Relaxed point defects in YScO3 (Ibca)

Each is one defect in a periodic cell, named by the atoms that it adds and removes. Nearby atoms may have rearranged, and its site needn't be the most stable one. Unless it was free, the lattice is the bulk crystal's, which may come from another functional.

One interstitial Al atom (AlO48Sc16Y16, atomic moments summing to 0.7 μB), loosely relaxed in r2SCAN:
81
Lattice="-10.1873 0 0 0 -10.2126 0 0 0 10.2933" pbc="T T T"
Y -7.725 -9.889 0.037
Y -5.099 -2.516 0.322
Y -0.038 -7.773 0.354
O -8.6 -6.356 1.195
O -3.565 -3.878 1.165
O -1.319 -1.759 1.189
O -6.639 -1.22 1.206
O -6.241 -8.647 1.312
O -3.967 -6.624 1.328
O -9.099 -3.633 1.26
O -1.874 -9.177 1.544
O -6.311 -3.988 1.618
O -1.182 -6.231 1.664
O -3.889 -0.997 1.697
O -8.965 -8.991 1.784
Sc -0.037 -0.299 2.151
Sc -9.769 -5.131 2.546
Sc -2.525 -2.811 2.507
Sc -7.717 -2.537 2.498
Sc -5.673 -10.212 2.588
Sc -7.657 -7.604 2.573
Sc -4.806 -5.111 2.56
Al -2.789 -0.015 2.624
Sc -2.464 -7.428 2.685
O -6.294 -6.205 3.505
O -1.211 -4.022 3.49
O -9.027 -1.142 3.537
O -3.918 -9.28 3.556
O -1.833 -1.07 3.699
O -3.986 -3.602 3.823
O -6.274 -1.546 3.846
O -9.069 -6.619 3.872
O -8.638 -3.85 3.928
O -6.711 -8.963 3.95
O -3.573 -6.342 3.981
O -1.359 -8.434 4.08
Y -5.113 -7.684 4.814
Y -0.011 -2.553 4.784
Y -7.629 -5.396 5.152
Y -2.568 -4.812 5.191
Y -7.676 -0.333 5.189
Y -2.422 -9.839 5.445
Y -5.079 -2.536 5.466
Y -10.148 -7.62 5.561
O -6.643 -3.85 6.326
O -3.465 -1.284 6.348
O -8.556 -8.95 6.395
O -6.16 -6.618 6.414
O -1.583 -6.323 6.414
O -1.11 -3.598 6.4
O -9.057 -1.597 6.39
O -3.955 -8.675 6.468
O -8.958 -6.164 6.811
O -3.903 -4.023 6.774
O -6.244 -1.088 6.762
O -1.126 -9.016 6.973
Sc -7.572 -7.648 7.732
Sc -5.446 -5.094 7.716
Sc -0.342 -5.083 7.744
Sc -7.627 -2.554 7.663
Sc -2.526 -2.626 7.707
Sc -4.747 -0.012 7.74
Sc -2.52 -7.587 7.788
Sc -9.77 -10.126 7.877
O -1.142 -1.255 8.359
O -6.231 -9.117 8.642
O -8.958 -3.97 8.604
O -3.879 -6.191 8.661
O -8.896 -8.452 9.035
O -1.102 -6.643 9.048
O -6.177 -3.557 8.99
O -3.927 -1.541 8.988
O -8.42 -1.215 8.956
O -3.457 -8.937 9.104
O -6.615 -6.335 9.076
O -1.563 -3.878 9.081
Y -10.075 -2.459 9.893
Y -5.08 -7.678 9.964
Y -2.336 -0.33 10.007
Y -2.532 -5.417 10.277
Y -7.643 -4.802 10.252

One interstitial Al atom (AlO48Sc16Y16, charge +2, atomic moments summing to 0.6 μB), relaxed in r2SCAN:
81
Lattice="-10.1873 0 0 0 -10.2126 0 0 0 10.2933" pbc="T T T"
Y -7.603 -4.789 0.012
Y -2.56 -0.318 0.042
Y -10.171 -7.657 0.349
Y -5.092 -2.535 0.636
O -1.584 -8.975 1.174
O -3.969 -6.646 1.229
O -8.558 -6.351 1.183
O -3.455 -3.869 1.227
O -6.211 -8.671 1.258
O -9.056 -3.57 1.292
O -1.109 -1.537 1.295
O -6.727 -1.222 1.268
O -8.988 -9.115 1.638
O -1.174 -6.203 1.606
O -6.293 -4.002 1.714
O -3.881 -1.08 1.723
Sc -2.522 -7.658 2.523
Sc -4.675 -5.166 2.546
Sc -0.365 -10.187 2.559
Sc -5.481 -10.123 2.587
Sc -7.633 -7.66 2.555
Sc -9.815 -5.137 2.555
Sc -2.468 -2.583 2.579
Sc -7.704 -2.55 2.569
O -6.264 -6.219 3.435
O -3.904 -9.07 3.465
O -1.182 -4.039 3.496
O -9.002 -1.083 3.506
O -1.117 -8.677 3.82
O -9.066 -6.657 3.823
O -3.402 -6.338 3.823
O -3.923 -3.577 3.824
O -6.695 -8.953 3.934
O -8.578 -3.854 3.935
O -6.241 -1.488 3.874
O -1.595 -1.261 3.934
Y -0.01 -2.575 4.744
Y -5.044 -7.577 4.753
Y -2.557 -9.888 5.099
Y -7.641 -5.458 5.105
Y -7.68 -0.297 5.106
Y -2.594 -4.83 5.164
Y -5.11 -2.6 5.278
Y -0.008 -7.665 5.473
O -1.587 -6.348 6.349
O -8.624 -8.995 6.356
O -3.953 -8.621 6.406
O -6.358 -6.825 6.384
O -6.668 -3.898 6.378
O -1.137 -3.566 6.413
O -9.067 -1.558 6.412
O -3.551 -1.224 6.351
O -1.2 -9.12 6.777
O -9.026 -6.205 6.78
O -6.125 -1.389 7.091
O -4.057 -3.665 7.155
Sc -5.431 -5.364 7.536
Sc -9.828 -10.176 7.714
Sc -4.677 -10 7.686
Sc -7.704 -7.658 7.708
Sc -2.511 -7.645 7.696
Sc -0.374 -5.149 7.709
Sc -7.878 -2.641 7.664
Sc -2.317 -2.47 7.653
Al -5.109 -2.533 8.019
O -6.292 -9.096 8.577
O -3.879 -6.251 8.581
O -8.999 -4.043 8.658
O -1.2 -1.07 8.663
O -9.09 -8.706 8.993
O -1.104 -6.642 8.978
O -6.679 -6.33 9.024
O -1.582 -3.826 9.046
O -4.087 -1.561 9.042
O -3.502 -8.987 9.058
O -6.147 -3.451 9.056
O -8.612 -1.281 9.054
Y -5.107 -7.648 9.913
Y 0 -2.561 9.97
Y -7.639 -9.911 10.27
Y -2.542 -5.417 10.252

One interstitial P atom (O48PSc16Y16, charge -3), loosely relaxed in r2SCAN:
81
Lattice="-10.1873 0 0 0 -10.2126 0 0 0 10.2933" pbc="T T T"
Y -7.59 -4.775 0.079
Y -10.167 -7.617 0.313
Y -5.069 -2.351 0.545
O -4.582 -10.111 0.597
O -1.555 -8.903 1.145
O -6.419 -8.384 1.227
O -8.635 -6.324 1.242
O -3.396 -3.799 1.241
O -1.079 -1.445 1.238
O -3.968 -6.613 1.258
O -9.154 -3.59 1.329
O -6.834 -1.185 1.389
O -9.012 -9.099 1.606
O -1.185 -6.139 1.572
O -6.285 -3.965 1.701
Sc -5.402 -9.89 2.392
Sc -2.494 -7.578 2.508
Sc -2.109 -2.667 2.496
Sc -0.296 -10.171 2.585
Sc -7.705 -7.668 2.598
Sc -9.821 -5.158 2.604
Sc -4.801 -5.063 2.649
Sc -7.69 -2.551 2.675
P -4.18 -1.72 3.237
O -3.884 -8.874 3.33
O -6.326 -6.328 3.336
O -8.963 -1.026 3.509
O -1.238 -4.088 3.634
O -1.11 -8.697 3.824
O -6.626 -9.001 3.93
O -9.049 -6.658 3.887
O -3.263 -6.363 3.893
O -8.723 -3.983 3.933
O -1.304 -1.278 3.947
O -6.825 -2.192 4.39
O -4.899 -4.607 4.621
Y -5.011 -7.535 4.732
Y -2.689 -10.057 4.882
Y -10.086 -2.588 4.906
Y -7.447 -5.331 5.092
Y -7.577 -0.347 5.184
Y -2.666 -4.78 5.255
Y -10.171 -7.659 5.496
Y -5.12 -2.635 5.628
O -3.955 -8.718 6.293
O -1.571 -6.311 6.319
O -8.559 -8.942 6.355
O -6.181 -6.677 6.449
O -3.41 -1.247 6.442
O -1.092 -3.584 6.479
O -9.032 -1.511 6.519
O -6.761 -3.943 6.638
O -1.155 -9.105 6.762
O -8.955 -6.173 6.774
O -6.223 -1.121 6.926
O -3.853 -3.959 7.053
Sc -2.509 -7.686 7.586
Sc -9.798 -10.165 7.701
Sc -7.58 -7.628 7.699
Sc -0.307 -5.097 7.72
Sc -4.62 -0.03 7.699
Sc -5.465 -5.114 7.825
Sc -7.566 -2.53 7.837
Sc -2.505 -2.542 7.791
O -6.241 -9.071 8.553
O -3.889 -6.293 8.61
O -1.116 -1.069 8.636
O -8.944 -4 8.697
O -3.329 -8.976 8.864
O -1.1 -6.628 8.946
O -9.029 -8.648 8.995
O -3.864 -1.636 9.047
O -6.657 -6.339 9.12
O -1.509 -3.854 9.126
O -8.545 -1.211 9.135
O -6.162 -3.487 9.184
Y -4.981 -7.821 9.944
Y -10.128 -2.526 9.917
Y -2.586 -5.404 10.238
Y -2.528 -0.23 10.234
Y -7.571 -9.847 10.289

One interstitial P atom (O48PSc16Y16, charge -1), loosely relaxed in r2SCAN:
81
Lattice="-10.1873 0 0 0 -10.2126 0 0 0 10.2933" pbc="T T T"
Y -7.646 -4.815 0.038
Y -2.611 -5.328 0.086
Y -5.151 -2.449 0.364
Y -0.152 -7.52 0.623
O -3.613 -3.79 1.211
O -1.1 -1.48 1.215
O -6.805 -1.172 1.176
O -1.761 -8.925 1.347
O -6.335 -8.649 1.283
O -4.08 -6.573 1.337
O -9.105 -3.556 1.304
O -8.61 -6.278 1.356
O -3.936 -1.026 1.598
O -9.094 -9.052 1.689
O -6.336 -3.943 1.686
O -1.309 -6.094 1.802
Sc -5.528 -10.177 2.533
Sc -2.613 -2.524 2.505
Sc -0.469 -10.158 2.578
Sc -7.689 -7.646 2.635
Sc -4.801 -5.069 2.614
Sc -7.703 -2.52 2.566
Sc -2.66 -7.626 2.66
Sc -9.827 -5.045 2.662
O -9.038 -1.082 3.423
O -3.991 -9.089 3.486
O -6.336 -6.211 3.535
O -1.214 -3.925 3.502
O -1.758 -1.217 3.742
O -6.208 -1.542 3.821
O -6.716 -8.979 3.928
O -1.237 -8.516 3.876
O -8.636 -3.839 3.944
O -3.954 -3.568 3.854
O -9.118 -6.693 3.957
O -3.602 -6.324 4.001
Y -0.104 -2.409 4.746
Y -5.119 -7.679 4.834
Y -2.572 -9.934 5.076
Y -2.501 -4.832 5.147
Y -7.636 -0.369 5.132
Y -7.693 -5.4 5.177
Y -5.07 -2.563 5.483
Y -10.127 -7.882 5.608
O -0.508 -0.035 5.751
O -8.764 -1.96 6.295
O -3.506 -1.259 6.343
O -8.335 -8.982 6.418
O -1.568 -6.463 6.4
O -6.584 -3.916 6.372
O -1.111 -3.57 6.437
O -3.818 -8.649 6.477
O -6.172 -6.616 6.455
O -8.992 -6.231 6.795
O -3.872 -4.05 6.775
O -6.223 -1.111 6.806
Sc -9.832 -0.609 7.429
Sc -4.706 -10.197 7.724
Sc -7.55 -7.592 7.692
Sc -5.424 -5.11 7.74
Sc -0.328 -5.103 7.74
Sc -7.492 -2.629 7.733
Sc -2.597 -2.609 7.717
Sc -2.532 -7.516 7.909
O -1.235 -1.253 8.489
P -0.215 -8.842 8.644
O -6.331 -9.113 8.674
O -3.882 -6.182 8.716
O -8.973 -4.047 8.674
O -6.145 -3.608 9.038
O -3.982 -1.492 8.996
O -8.524 -1.34 9.023
O -3.56 -8.925 9.104
O -6.618 -6.313 9.108
O -1.658 -3.793 9.127
O -9.004 -7.945 9.154
O -1.125 -6.368 9.152
Y -0.001 -2.582 9.934
Y -5.138 -7.671 9.991
Y -7.812 -9.829 10.238
Y -2.448 -0.24 10.206

One interstitial P atom (O48PSc16Y16, charge +1), loosely relaxed in r2SCAN:
81
Lattice="-10.1873 0 0 0 -10.2126 0 0 0 10.2933" pbc="T T T"
Y -10.121 -7.6 0.283
Y -5.088 -2.532 0.371
O -1.505 -8.894 1.085
O -8.574 -6.304 1.199
O -3.46 -3.782 1.186
O -6.747 -1.263 1.168
O -6.369 -8.581 1.262
O -3.914 -6.573 1.283
O -9.07 -3.578 1.265
O -1.101 -1.527 1.273
O -9.01 -9.092 1.632
O -1.135 -6.136 1.595
O -6.259 -4.014 1.643
O -3.779 -1.018 1.83
Sc -2.319 -7.509 2.49
Sc -5.988 -10.192 2.594
Sc -0.369 -10.187 2.56
P -3.615 -9.774 2.617
Sc -7.711 -7.592 2.556
Sc -9.767 -5.085 2.562
Sc -4.728 -5.121 2.563
Sc -2.416 -2.666 2.599
Sc -7.696 -2.597 2.567
O -6.245 -6.222 3.5
O -1.177 -4.06 3.504
O -9.029 -1.104 3.472
O -3.945 -3.627 3.84
O -6.87 -8.92 3.942
O -1.026 -8.637 3.867
O -9.072 -6.59 3.858
O -8.593 -3.874 3.92
O -6.387 -1.666 3.86
O -3.452 -6.548 3.954
O -1.588 -1.31 3.976
O -4.391 -10.047 4.059
Y -5.133 -7.735 4.808
Y -10.173 -2.583 4.797
Y -7.593 -5.405 5.142
Y -2.425 -9.927 5.25
Y -2.562 -4.848 5.162
Y -7.679 -0.37 5.186
Y -10.124 -7.643 5.534
Y -5.035 -2.476 5.457
O -6.632 -3.835 6.345
O -8.542 -8.972 6.38
O -3.906 -8.646 6.43
O -6.154 -6.657 6.406
O -1.548 -6.355 6.36
O -1.129 -3.595 6.422
O -9.064 -1.563 6.443
O -3.43 -1.242 6.448
O -8.93 -6.191 6.806
O -3.886 -3.987 6.787
O -6.244 -1.086 6.798
O -1.127 -9.085 6.856
Sc -9.761 -10.204 7.711
Sc -4.68 -10.196 7.727
Sc -7.582 -7.643 7.711
Sc -2.527 -7.63 7.712
Sc -5.431 -5.093 7.707
Sc -0.329 -5.098 7.705
Sc -7.581 -2.553 7.71
Sc -2.529 -2.591 7.71
O -6.24 -9.09 8.63
O -3.887 -6.2 8.627
O -8.943 -3.987 8.609
O -1.133 -1.114 8.586
O -9.033 -8.645 8.967
O -1.095 -6.598 8.979
O -6.146 -3.543 9.013
O -8.552 -1.24 9.049
O -3.461 -8.948 9.064
O -6.648 -6.343 9.069
O -1.548 -3.839 9.064
O -3.941 -1.502 9.074
Y -10.14 -2.552 9.905
Y -5.057 -7.668 9.976
Y -7.655 -9.854 10.229
Y -2.537 -5.379 10.239
Y -2.407 -0.297 10.158
Y -7.604 -4.771 10.265

One interstitial P atom (O48PSc16Y16, charge +3), loosely relaxed in r2SCAN:
81
Lattice="-10.1873 0 0 0 -10.2126 0 0 0 10.2933" pbc="T T T"
Y -10.019 -7.524 0.231
Y -5.131 -2.557 0.335
O -1.357 -8.793 0.982
O -3.541 -3.882 1.134
O -6.76 -1.272 1.209
O -6.181 -8.681 1.305
O -3.878 -6.686 1.283
O -8.498 -6.284 1.252
O -9.086 -3.564 1.294
O -1.182 -1.526 1.309
O -8.91 -9.06 1.625
O -1.122 -6.116 1.623
O -6.292 -4.008 1.669
O -4.007 -1.122 1.915
Sc -0.273 -10.067 2.435
Sc -2.32 -7.53 2.439
Sc -2.486 -2.896 2.491
Sc -7.623 -7.61 2.575
Sc -4.743 -5.186 2.556
Sc -9.742 -5.111 2.575
Sc -7.672 -2.634 2.556
Sc -5.878 -0.049 2.612
P -3.067 -0.14 2.744
O -6.243 -6.246 3.499
O -1.181 -4.008 3.521
O -9.185 -1.063 3.532
O -4.085 -9.645 3.738
O -2.27 -1.14 3.733
O -9.048 -6.644 3.85
O -3.976 -3.679 3.808
O -1.147 -8.751 3.874
O -3.437 -6.518 3.913
O -6.375 -1.612 3.873
O -6.756 -8.98 3.952
O -8.615 -3.854 3.966
Y -5.095 -7.707 4.809
Y -10.166 -2.594 4.806
Y -7.596 -5.423 5.156
Y -2.576 -4.848 5.175
Y -7.708 -0.349 5.201
Y -2.415 -9.858 5.512
Y -10.136 -7.629 5.52
Y -5.07 -2.524 5.479
O -6.658 -3.841 6.345
O -8.566 -8.954 6.367
O -6.147 -6.644 6.407
O -1.562 -6.35 6.352
O -1.163 -3.544 6.413
O -9.097 -1.562 6.449
O -3.469 -1.247 6.443
O -3.909 -8.651 6.453
O -8.955 -6.185 6.789
O -3.901 -3.983 6.791
O -6.265 -1.094 6.799
O -1.097 -9.016 6.958
Sc -7.588 -7.637 7.689
Sc -5.455 -5.083 7.704
Sc -0.334 -5.06 7.685
Sc -7.617 -2.552 7.705
Sc -2.552 -2.591 7.745
Sc -9.733 -10.195 7.754
Sc -4.73 -10.21 7.766
Sc -2.514 -7.568 7.765
O -6.243 -9.078 8.621
O -3.891 -6.178 8.622
O -8.979 -3.974 8.619
O -1.15 -1.089 8.599
O -8.979 -8.646 8.969
O -1.067 -6.564 8.965
O -6.181 -3.537 8.998
O -3.484 -8.912 9.07
O -6.68 -6.33 9.062
O -1.572 -3.828 9.082
O -3.948 -1.467 9.109
O -8.553 -1.234 9.075
Y -5.075 -7.633 9.929
Y -10.161 -2.536 9.92
Y -7.602 -9.86 10.23
Y -2.529 -5.421 10.22
Y -2.397 -0.206 10.162
Y -7.622 -4.75 10.256

One interstitial P atom (O48PSc16Y16, charge +5), loosely relaxed in r2SCAN:
81
Lattice="-10.1873 0 0 0 -10.2126 0 0 0 10.2933" pbc="T T T"
Y -7.643 -4.803 0.059
Y -2.544 -0.306 0.058
Y -0.002 -7.658 0.333
Y -5.093 -2.553 0.793
O -1.603 -8.976 1.16
O -6.217 -8.674 1.229
O -3.97 -6.647 1.227
O -8.584 -6.345 1.161
O -3.461 -3.886 1.296
O -9.061 -3.571 1.283
O -1.124 -1.536 1.283
O -6.726 -1.222 1.296
O -8.996 -9.105 1.622
O -1.191 -6.213 1.625
O -6.323 -4.03 1.73
O -3.863 -1.077 1.73
Sc -0.385 -10.165 2.529
Sc -2.533 -7.674 2.513
Sc -7.653 -7.646 2.514
Sc -9.801 -5.153 2.529
Sc -5.485 -10.112 2.567
Sc -4.702 -5.209 2.566
Sc -7.738 -2.57 2.563
Sc -2.448 -2.539 2.562
O -1.142 -4.009 3.419
O -9.045 -1.099 3.418
O -3.907 -9.097 3.453
O -6.279 -6.224 3.455
O -1.116 -8.669 3.812
O -9.07 -6.649 3.813
O -6.71 -8.936 3.869
O -3.476 -6.382 3.869
O -8.582 -3.848 3.937
O -3.936 -3.65 3.935
O -6.251 -1.456 3.935
O -1.606 -1.259 3.937
Y -5.092 -7.66 4.703
Y 0 -2.554 4.715
Y -2.392 -4.873 4.942
Y -7.794 -0.235 4.941
Y -2.542 -9.876 5.094
Y -7.644 -5.44 5.094
Y -5.095 -2.552 5.304
Y 0 -7.66 5.469
O -8.596 -8.982 6.338
O -1.591 -6.338 6.339
O -3.941 -8.581 6.388
O -6.247 -6.741 6.387
O -6.63 -3.901 6.392
O -1.159 -3.57 6.365
O -9.029 -1.537 6.363
O -3.556 -1.206 6.39
O -1.184 -9.111 6.781
O -9.002 -6.209 6.78
O -4.209 -3.543 7.391
O -5.978 -1.567 7.394
Sc -7.95 -2.662 7.618
Sc -2.237 -2.443 7.62
Sc -9.805 -10.153 7.703
Sc -4.645 -9.926 7.655
Sc -7.711 -7.681 7.689
Sc -2.476 -7.641 7.688
Sc -5.541 -5.397 7.655
Sc -0.379 -5.167 7.703
P -5.092 -2.555 8.186
O -6.284 -9.096 8.528
O -3.902 -6.224 8.529
O -8.98 -4.047 8.651
O -1.204 -1.061 8.651
O -3.504 -9.019 9.038
O -9.065 -8.69 8.977
O -1.122 -6.63 8.974
O -6.682 -6.302 9.038
O -1.589 -3.811 9.014
O -8.597 -1.297 9.015
O -6.026 -3.409 9.072
O -4.156 -1.704 9.072
Y -5.094 -7.663 9.919
Y 0 -2.555 9.967
Y -7.641 -9.924 10.265
Y -2.54 -5.398 10.268

One interstitial P atom (O48PSc16Y16, charge -2, atomic moments summing to 0.6 μB), loosely relaxed in r2SCAN:
81
Lattice="-10.1873 0 0 0 -10.2126 0 0 0 10.2933" pbc="T T T"
Y -7.711 -9.828 0.012
Y -7.661 -4.81 0.036
Y -2.545 -5.374 0.089
Y -5.113 -2.477 0.368
Y -0.056 -7.592 0.451
O -3.572 -3.821 1.2
O -1.113 -1.462 1.186
O -6.737 -1.222 1.221
O -1.697 -8.934 1.308
O -4.036 -6.586 1.347
O -9.102 -3.557 1.307
O -6.274 -8.665 1.353
O -8.599 -6.272 1.38
O -3.924 -1.034 1.597
O -9.076 -9.072 1.739
O -6.314 -3.977 1.668
O -1.237 -6.165 1.776
Sc -2.594 -2.509 2.476
Sc -5.485 -10.209 2.569
Sc -0.464 -10.156 2.573
Sc -2.6 -7.635 2.642
Sc -4.781 -5.078 2.607
Sc -7.694 -2.547 2.576
Sc -7.716 -7.654 2.652
Sc -9.821 -5.078 2.66
O -9.023 -1.124 3.396
O -3.957 -9.109 3.509
O -6.339 -6.199 3.532
O -1.212 -3.913 3.465
O -1.778 -1.206 3.732
O -3.975 -3.555 3.837
O -1.227 -8.524 3.896
O -6.217 -1.547 3.854
O -6.737 -8.974 3.97
O -9.111 -6.708 3.988
O -3.578 -6.325 3.98
O -8.626 -3.86 3.959
Y -5.134 -7.668 4.794
Y -0.107 -2.389 4.769
Y -2.524 -9.939 5.126
Y -2.505 -4.791 5.109
Y -7.665 -0.371 5.124
Y -7.692 -5.423 5.208
Y -5.076 -2.553 5.497
Y -10.155 -7.867 5.657
O -0.412 -0.135 5.661
O -8.79 -1.931 6.336
O -3.493 -1.266 6.341
O -3.922 -8.663 6.445
O -1.629 -6.414 6.358
O -6.615 -3.892 6.38
O -1.116 -3.577 6.417
O -8.4 -9.048 6.524
O -6.151 -6.61 6.461
O -9.007 -6.251 6.826
O -3.878 -4.046 6.761
O -6.243 -1.108 6.805
Sc -9.752 -0.435 7.453
Sc -4.746 -10.194 7.747
Sc -2.82 -7.456 7.747
Sc -5.459 -5.077 7.743
Sc -0.34 -5.1 7.725
Sc -7.521 -2.604 7.748
Sc -2.567 -2.61 7.704
Sc -7.588 -7.637 7.801
P -0.872 -8.799 8.301
O -1.168 -1.301 8.47
O -6.292 -9.145 8.673
O -8.97 -4.017 8.662
O -3.926 -6.091 8.774
O -6.174 -3.554 9.046
O -3.955 -1.502 8.989
O -8.563 -1.247 9.04
O -3.711 -8.9 9.131
O -1.031 -6.359 9.137
O -6.587 -6.242 9.092
O -1.651 -3.812 9.119
O -8.595 -8.051 9.429
Y -10.186 -2.574 9.92
Y -5.176 -7.621 10.035
Y -2.444 -0.189 10.125

One interstitial P atom (O48PSc16Y16, atomic moments summing to 0.7 μB), loosely relaxed in r2SCAN:
81
Lattice="-10.1873 0 0 0 -10.2126 0 0 0 10.2933" pbc="T T T"
Y -7.73 -9.843 0.005
Y -7.64 -4.798 0.044
Y -2.567 -5.388 0.072
Y -5.118 -2.471 0.369
Y -0.095 -7.559 0.719
O -3.561 -3.826 1.177
O -1.096 -1.484 1.204
O -6.767 -1.192 1.191
O -1.734 -8.939 1.346
O -6.295 -8.65 1.309
O -4.053 -6.583 1.319
O -9.091 -3.55 1.309
O -8.582 -6.282 1.359
O -3.92 -1.038 1.603
O -9.055 -9.089 1.703
O -6.313 -3.947 1.685
O -1.278 -6.097 1.79
Sc -5.504 -10.195 2.545
Sc -2.588 -2.538 2.489
Sc -0.458 -10.192 2.584
Sc -4.778 -5.068 2.597
Sc -7.688 -2.526 2.579
Sc -7.657 -7.633 2.656
Sc -2.658 -7.637 2.654
Sc -9.813 -5.028 2.669
O -3.995 -9.078 3.47
O -6.331 -6.196 3.529
O -1.201 -3.921 3.492
O -9.027 -1.081 3.457
O -1.737 -1.231 3.742
O -3.955 -3.557 3.835
O -6.204 -1.536 3.838
O -1.237 -8.536 3.861
O -6.724 -8.965 3.964
O -9.109 -6.694 3.955
O -3.589 -6.317 3.981
O -8.629 -3.828 3.963
Y -5.125 -7.655 4.806
Y -0.101 -2.407 4.768
Y -2.6 -9.96 5.047
Y -2.504 -4.806 5.12
Y -7.627 -0.362 5.144
Y -7.693 -5.4 5.181
Y -5.076 -2.575 5.49
Y -10.157 -7.873 5.588
O -0.596 -10.191 5.822
O -3.868 -8.655 6.442
O -1.599 -6.447 6.366
O -6.624 -3.894 6.39
O -1.099 -3.592 6.433
O -8.826 -1.876 6.352
O -3.507 -1.271 6.351
O -8.424 -9.046 6.512
O -6.182 -6.623 6.457
O -8.993 -6.253 6.802
O -3.88 -4.051 6.775
O -6.231 -1.114 6.815
Sc -9.815 -0.462 7.45
Sc -7.548 -7.605 7.695
Sc -5.456 -5.081 7.74
Sc -0.322 -5.102 7.713
Sc -2.574 -2.61 7.712
Sc -4.714 -0.012 7.731
Sc -2.714 -7.496 7.765
Sc -7.526 -2.598 7.753
O -1.207 -1.251 8.51
P -0.387 -8.566 8.596
O -6.324 -9.11 8.685
O -3.902 -6.163 8.697
O -8.963 -4.034 8.657
O -6.164 -3.585 9.041
O -3.959 -1.506 8.997
O -8.576 -1.248 9.047
O -3.562 -8.916 9.07
O -9.047 -8.062 9.137
O -1.054 -6.573 9.105
O -6.639 -6.318 9.109
O -1.602 -3.894 9.083
Y -10.184 -2.586 9.918
Y -5.136 -7.664 9.994
Y -2.445 -0.229 10.194

One interstitial P atom (O48PSc16Y16, charge +2, atomic moments summing to 0.6 μB), loosely relaxed in r2SCAN:
81
Lattice="-10.1873 0 0 0 -10.2126 0 0 0 10.2933" pbc="T T T"
Y -10.098 -7.589 0.278
Y -5.104 -2.535 0.341
O -1.463 -8.888 1.066
O -8.536 -6.318 1.22
O -3.471 -3.754 1.186
O -6.77 -1.283 1.191
O -6.245 -8.665 1.309
O -3.914 -6.572 1.277
O -9.078 -3.579 1.275
O -1.162 -1.512 1.276
O -1.119 -6.102 1.569
O -6.267 -4.007 1.646
O -8.974 -9.087 1.651
O -3.965 -0.826 1.72
Sc -2.333 -7.422 2.457
Sc -0.372 -10.19 2.554
P -3.375 -9.82 2.598
Sc -7.673 -7.62 2.572
Sc -9.748 -5.102 2.563
Sc -4.738 -5.108 2.566
Sc -2.41 -2.697 2.616
Sc -7.705 -2.621 2.568
Sc -5.965 -0.063 2.61
O -6.244 -6.234 3.499
O -1.18 -4.057 3.489
O -9.036 -1.11 3.479
O -3.95 -3.6 3.838
O -4.242 -9.898 3.943
O -1.186 -8.658 3.871
O -9.07 -6.642 3.85
O -3.462 -6.488 3.926
O -8.595 -3.892 3.928
O -6.361 -1.65 3.864
O -6.796 -8.964 3.951
O -1.607 -1.31 3.986
Y -5.099 -7.721 4.811
Y -10.171 -2.593 4.804
Y -7.602 -5.433 5.146
Y -2.565 -4.836 5.167
Y -7.683 -0.367 5.197
Y -2.384 -9.97 5.396
Y -10.155 -7.644 5.523
Y -5.064 -2.516 5.49
O -8.56 -8.968 6.366
O -3.902 -8.672 6.433
O -6.155 -6.669 6.406
O -1.563 -6.352 6.357
O -6.659 -3.856 6.352
O -1.137 -3.591 6.42
O -9.072 -1.566 6.446
O -3.476 -1.271 6.447
O -8.952 -6.209 6.797
O -3.899 -4.006 6.792
O -6.265 -1.097 6.805
O -1.109 -9.063 6.912
Sc -9.733 -10.206 7.725
Sc -4.713 -10.201 7.733
Sc -7.591 -7.651 7.705
Sc -2.533 -7.603 7.728
Sc -5.451 -5.104 7.709
Sc -0.331 -5.097 7.7
Sc -7.606 -2.562 7.714
Sc -2.539 -2.609 7.712
O -6.249 -9.093 8.634
O -3.893 -6.192 8.628
O -8.958 -3.988 8.619
O -1.127 -1.126 8.554
O -9.017 -8.65 8.977
O -1.101 -6.591 8.98
O -6.158 -3.547 9.009
O -3.481 -8.928 9.063
O -6.666 -6.346 9.066
O -1.552 -3.834 9.06
O -3.938 -1.497 9.068
O -8.552 -1.241 9.069
Y -10.15 -2.554 9.913
Y -5.069 -7.652 9.954
Y -2.389 -0.267 10.091
Y -7.637 -9.859 10.244
Y -2.544 -5.358 10.229
Y -7.609 -4.772 10.266
